Relaxed surfaces of Pd4Sb (C2/m)

Miller indices refer to the conventional cell with roughly a = 9.7 Å, b = 5.7 Å, c = 12.1 Å, beta = 106.0°. A slab's termination, or an adsorbate's site, needn't be the most stable one. Unless it was free, the lattice is the bulk crystal's, which may come from another functional.

A (001) slab (16 Pd and 4 Sb atoms), relaxed in r2SCAN:
20
Lattice="5.6209 0 0 -2.7543 4.8998 0 0 0 23.9215" pbc="T T F"
Pd -1.313 2.406 7.379
Sb 1.497 2.413 7.396
Pd -2.693 4.864 7.386
Pd 0.126 4.865 7.379
Pd 1.475 0.78 9.673
Sb 4.286 0.781 9.692
Pd 0.094 3.233 9.67
Pd 2.91 3.232 9.673
Pd 0.066 1.605 11.961
Pd 2.877 1.605 11.961
Pd -1.311 4.055 11.961
Pd 1.5 4.055 11.961
Pd -1.343 2.431 14.249
Sb 1.467 2.43 14.23
Pd 0.089 4.879 14.249
Pd -2.716 4.877 14.251
Pd 1.445 0.805 16.543
Sb 4.257 0.798 16.525
Pd 0.072 3.246 16.536
Pd 2.873 3.245 16.543

A (40-3) slab (80 Pd and 20 Sb atoms), relaxed in r2SCAN:
100
Lattice="5.6767 0 0 -2.8384 24.5935 0 0 0 24.143" pbc="T T F"
Sb 0 14.728 7.327
Pd 2.838 14.713 7.266
Pd 1.441 2.269 7.447
Pd 4.236 2.269 7.447
Pd 2.838 4.815 7.436
Sb 0 4.892 7.433
Pd 0 19.619 7.448
Pd 1.414 7.273 7.514
Pd 4.263 7.273 7.514
Pd 0 9.744 7.543
Sb 2.838 9.693 7.544
Pd -1.414 17.132 7.509
Pd 1.414 17.132 7.509
Pd -1.421 22.021 7.535
Pd 1.421 22.021 7.535
Pd -1.404 12.303 7.633
Pd 1.404 12.303 7.633
Pd 2.838 19.576 7.56
Sb 0 24.441 7.555
Pd 2.838 24.451 7.74
Pd 0 3.247 9.57
Sb 2.838 3.25 9.611
Pd -1.438 15.204 9.594
Pd 1.438 15.204 9.594
Sb 0 18.085 9.576
Pd 1.427 5.639 9.788
Pd 4.25 5.639 9.788
Pd 0 8.05 9.817
Pd 2.838 8.073 9.765
Pd 1.422 10.472 9.78
Pd 4.255 10.472 9.78
Sb 2.838 12.885 9.818
Pd 2.838 17.85 9.798
Pd -1.41 20.378 9.81
Pd 1.41 20.378 9.81
Sb 2.838 22.726 9.793
Pd 0 22.915 9.774
Pd 1.449 0.88 9.956
Pd 4.228 0.88 9.956
Pd 0 12.851 10.093
Pd 0 16.389 11.666
Pd 1.407 3.722 11.933
Pd 4.27 3.722 11.933
Sb 2.838 16.337 11.946
Sb 2.838 6.517 11.983
Pd 0 6.319 12.091
Pd 1.419 8.863 12.072
Pd 4.258 8.863 12.072
Pd 2.838 11.408 12.052
Pd -1.425 18.743 12.09
Pd 1.425 18.743 12.09
Pd 0 21.16 12.072
Pd 2.838 21.16 12.072
Pd -1.425 23.577 12.053
Pd 1.425 23.577 12.053
Sb 0 1.39 12.197
Sb 0 11.21 12.16
Pd -1.431 14.005 12.21
Pd 1.431 14.005 12.21
Pd 2.838 1.338 12.477
Pd 2.838 4.876 14.05
Pd -1.39 16.847 14.187
Pd 1.39 16.847 14.187
Sb 0 4.842 14.325
Pd 2.838 9.677 14.326
Pd -1.41 21.943 14.333
Pd 1.41 21.943 14.333
Pd 2.838 24.471 14.345
Pd 1.417 7.255 14.363
Pd 4.26 7.255 14.363
Pd 0 9.654 14.378
Pd 1.411 12.088 14.355
Pd 4.265 12.088 14.355
Pd 0 19.405 14.369
Sb 2.838 19.595 14.35
Pd 1.4 2.523 14.549
Pd 4.277 2.523 14.549
Sb 0 14.477 14.532
Pd 2.838 14.48 14.573
Sb 0 24.236 14.567
Pd 2.838 17.869 16.403
Pd 1.435 5.424 16.51
Pd 4.242 5.424 16.51
Pd 1.424 0.595 16.634
Pd 4.253 0.595 16.634
Sb 0 8.034 16.599
Pd 2.838 7.983 16.6
Pd 1.425 10.454 16.629
Pd 4.252 10.454 16.629
Sb 0 17.88 16.588
Pd -1.421 20.3 16.608
Pd 1.421 20.3 16.608
Pd 2.838 22.745 16.583
Sb 2.838 12.835 16.71
Pd 0 12.912 16.707
Pd -1.398 15.458 16.696
Pd 1.398 15.458 16.696
Pd 0 22.702 16.695
Sb 2.838 2.999 16.816
Pd 0 3.014 16.877

A (110) slab (48 Pd and 12 Sb atoms), relaxed in r2SCAN with the first 23 atoms held:
60
Lattice="5.6209 0 0 -2.7337 11.7729 0 0 0 28.207" pbc="T T F"
Sb 4.318 1.198 11.369
Pd -0.156 10.151 11.989
Pd 2.683 10.53 11.995
Sb -1.359 7.806 12.36
Pd 1.505 7.93 12.352
Pd 0.066 5.535 12.85
Pd 2.877 5.535 12.85
Pd 4.249 3.139 13.347
Sb 1.492 3.264 13.339
Pd 3.071 0.54 13.705
Pd 0.289 0.919 13.71
Sb 1.435 9.872 14.331
Pd -1.477 10.172 14.466
Pd 2.934 7.58 14.769
Pd 0.077 7.651 14.811
Pd 1.5 5.183 15.274
Pd 4.31 5.183 15.274
Pd 2.922 2.716 15.737
Pd 0.066 2.787 15.78
Pd 4.476 0.195 16.082
Sb 1.564 0.495 16.218
Pd 2.71 9.448 16.838
Pd -0.071 9.827 16.844
Pd -0.076 10.842 7.284
Pd 2.698 10.802 7.314
Pd -1.45 8.433 7.463
Sb 1.37 8.496 7.538
Pd 0.013 6.185 8.044
Pd 2.803 6.141 8.074
Pd 1.333 3.828 8.526
Sb 4.229 3.863 8.496
Pd 2.878 1.548 8.724
Pd 0.054 1.355 8.931
Sb -1.469 10.674 9.464
Pd 1.247 10.931 9.702
Pd 0.033 8.314 9.876
Pd 2.82 8.393 9.93
Pd -1.36 5.895 10.438
Pd 1.444 5.89 10.462
Pd 0.095 3.426 10.935
Pd 2.873 3.468 10.852
Pd 1.631 0.909 11.237
Pd -1.232 7.24 17.187
Sb 1.5 7.143 17.314
Pd 2.943 4.842 17.652
Pd 0.126 4.859 17.668
Pd 1.51 2.454 18.153
Sb 4.381 2.645 18.314
Pd 3.2 0.255 18.509
Pd -2.393 11.578 18.518
Sb -1.29 9.113 19.253
Pd 1.422 9.508 19.409
Pd 2.908 6.921 19.609
Pd 0.154 6.905 19.652
Pd 1.556 4.522 20.052
Pd 4.36 4.542 20.132
Pd 0.208 2.113 20.538
Pd 2.971 2.169 20.581
Pd -0.974 11.338 20.776
Sb 1.729 11.716 20.929
